Relaxed structures from a DFT study of Tl on Ga's site at the antiphase boundary on (110) in GaP (F-43m); after sliding sideways from the ideal structure

They can include metastable forms, forms that only their symmetry keeps from distorting, and reference structures, such as a clean host or a free molecule. Many lattices were held, and may come from another functional. Learned potentials proposed many of the starting structures, and made any amorphous part.

A periodic cell with the fault and a point defect at one site (107 Ga, 108 P and 1 Tl atoms), relaxed in r2SCAN:
216
Lattice="0 10.9329 0 -11.5961 0 0 0 0 34.8195" pbc="T T T"
P -11.594 4.306 0.937
P -7.729 4.307 0.939
P -3.863 4.307 0.939
P -11.594 9.774 0.939
P -7.728 9.773 0.939
P -3.864 9.773 0.939
Ga -9.661 2.942 0.956
Ga -5.796 2.943 0.956
Ga -1.931 2.942 0.956
Ga -9.661 8.409 0.956
Ga -5.796 8.408 0.957
Ga -1.931 8.409 0.956
Ga -11.593 0.21 2.859
Ga -7.727 0.21 2.858
Ga -3.863 0.21 2.858
P -9.66 1.575 2.898
P -5.795 1.576 2.899
P -1.93 1.575 2.898
Ga -11.593 5.676 2.854
Ga -7.728 5.675 2.86
Ga -3.862 5.675 2.86
P -9.66 7.041 2.898
P -5.795 7.04 2.899
P -1.93 7.041 2.898
Ga -9.659 2.958 4.832
Ga -5.794 2.959 4.833
Ga -1.929 2.958 4.832
P -11.592 4.317 4.771
P -7.727 4.318 4.78
P -3.861 4.318 4.78
Ga -9.659 8.427 4.831
Ga -5.794 8.425 4.832
Ga -1.929 8.426 4.831
P -11.592 9.784 4.778
P -7.726 9.784 4.777
P -3.862 9.784 4.777
P -9.658 1.504 6.748
P -5.794 1.507 6.749
P -1.929 1.504 6.748
P -9.659 6.975 6.747
P -5.794 6.973 6.749
P -1.928 6.975 6.747
Ga -11.592 0.088 6.789
Ga -7.725 0.088 6.788
Ga -3.862 0.088 6.788
Ga -11.592 5.558 6.776
Ga -7.728 5.557 6.79
Ga -3.86 5.557 6.79
Ga -11.592 4.008 8.61
Ga -7.73 4.012 8.632
Ga -3.858 4.012 8.632
Ga -11.592 9.478 8.636
Ga -7.724 9.478 8.632
Ga -3.864 9.478 8.632
P -9.66 2.593 8.67
P -5.794 2.601 8.669
P -1.928 2.593 8.67
P -9.658 8.061 8.672
P -5.794 8.056 8.675
P -1.93 8.061 8.672
Ga -9.659 1.144 10.592
Ga -1.931 1.144 10.592
Ga -5.795 1.154 10.587
P -11.593 5.248 10.612
P -7.73 5.243 10.647
P -3.859 5.242 10.647
Ga -9.659 6.607 10.587
Ga -5.795 6.595 10.587
Ga -1.931 6.607 10.587
P -11.593 10.72 10.645
P -7.721 10.725 10.638
P -3.869 10.724 10.638
P -9.661 2.523 12.534
P -5.796 2.525 12.534
P -1.932 2.522 12.534
Ga -11.594 3.892 12.527
P -9.649 8.014 12.508
P -5.796 7.972 12.52
P -1.944 8.013 12.508
Ga -7.71 9.356 12.548
Ga -3.883 9.356 12.548
Ga -7.729 3.891 12.573
Ga -3.863 3.89 12.573
Ga -11.595 9.363 12.566
P 0 5.361 14.356
Ga -9.639 1.122 14.458
Ga -1.956 1.122 14.459
Ga -5.798 1.155 14.478
P -7.735 5.258 14.498
P -3.861 5.258 14.498
Ga -5.798 6.619 14.478
Ga -9.642 6.661 14.454
Ga -1.954 6.661 14.454
P -7.712 10.697 14.482
P -3.884 10.697 14.482
P 0 10.722 14.496
P -9.534 2.416 16.426
P -2.064 2.418 16.426
P -5.799 2.518 16.426
Ga -7.709 3.89 16.426
Ga -3.889 3.89 16.426
Tl -0.001 3.894 16.425
P -9.665 7.99 16.426
P -5.8 7.979 16.426
P -1.934 7.99 16.426
Ga -7.729 9.352 16.426
Ga -3.871 9.351 16.426
Ga -0.001 9.358 16.425
Ga -9.642 1.122 18.394
Ga -1.959 1.122 18.394
Ga -5.8 1.155 18.374
P -7.738 5.258 18.355
P -3.864 5.258 18.354
Ga -5.801 6.619 18.374
Ga -9.645 6.661 18.399
Ga -1.956 6.661 18.399
P -7.714 10.697 18.37
P -3.886 10.697 18.37
P -0.003 10.721 18.355
P -0.003 5.36 18.496
P -9.666 2.523 20.318
P -5.802 2.525 20.318
P -1.937 2.522 20.318
Ga -7.735 3.891 20.28
Ga -3.869 3.891 20.279
Ga -0.004 3.893 20.325
P -9.655 8.014 20.345
P -5.802 7.972 20.332
P -1.949 8.014 20.344
Ga -7.715 9.356 20.304
Ga -3.889 9.356 20.304
Ga -0.004 9.363 20.286
P -7.738 5.243 22.206
P -3.866 5.243 22.206
P -0.004 5.249 22.24
P -7.728 10.725 22.214
P -3.876 10.725 22.214
P -0.004 10.721 22.207
Ga -9.666 1.145 22.26
Ga -1.938 1.145 22.261
Ga -5.802 1.155 22.265
Ga -9.667 6.608 22.266
Ga -5.802 6.596 22.266
Ga -1.938 6.608 22.266
P -9.668 2.593 24.183
P -5.802 2.602 24.183
P -1.936 2.593 24.183
Ga -7.739 4.013 24.221
Ga -3.866 4.012 24.221
Ga -0.004 4.009 24.242
P -9.666 8.062 24.18
P -5.802 8.057 24.178
P -1.938 8.062 24.181
Ga -7.732 9.479 24.22
Ga -3.872 9.478 24.22
Ga -0.004 9.479 24.216
Ga -7.733 0.089 26.065
Ga -3.871 0.088 26.065
Ga -0.004 0.087 26.063
P -9.667 1.504 26.104
P -5.802 1.508 26.103
P -1.937 1.504 26.104
Ga -7.736 5.558 26.063
Ga -3.868 5.558 26.063
Ga -0.004 5.558 26.076
P -9.667 6.976 26.105
P -5.802 6.973 26.103
P -1.936 6.976 26.105
Ga -9.667 2.958 28.02
Ga -5.801 2.959 28.02
Ga -1.936 2.958 28.02
Ga -9.666 8.426 28.021
Ga -5.801 8.425 28.02
Ga -1.936 8.426 28.021
P -7.734 4.318 28.073
P -3.868 4.318 28.073
P -0.003 4.317 28.081
P -7.733 9.784 28.075
P -3.869 9.784 28.075
P -0.003 9.784 28.074
Ga -7.732 0.21 29.994
Ga -3.868 0.21 29.994
Ga -0.002 0.21 29.994
P -9.665 1.575 29.954
P -5.8 1.576 29.954
P -1.935 1.575 29.954
Ga -7.733 5.675 29.993
Ga -3.867 5.675 29.993
Ga -0.002 5.676 29.998
P -9.665 7.041 29.955
P -5.8 7.04 29.954
P -1.935 7.041 29.955
Ga -9.664 2.942 31.897
Ga -5.799 2.943 31.897
Ga -1.934 2.942 31.897
P -7.732 4.307 31.914
P -3.866 4.307 31.914
P -0.001 4.306 31.916
Ga -9.664 8.409 31.896
Ga -5.799 8.408 31.896
Ga -1.934 8.409 31.896
P -7.731 9.773 31.914
P -3.867 9.773 31.914
P -0.001 9.773 31.914
Ga -7.73 0.209 33.836
Ga -3.865 0.209 33.836
Ga 0.001 0.209 33.836
P -9.663 1.575 33.836
P -5.798 1.576 33.836
P -1.933 1.575 33.836
Ga -7.73 5.676 33.836
Ga -3.865 5.676 33.836
Ga 0.001 5.676 33.836
P -9.663 7.042 33.836
P -5.797 7.042 33.836
P -1.932 7.042 33.836
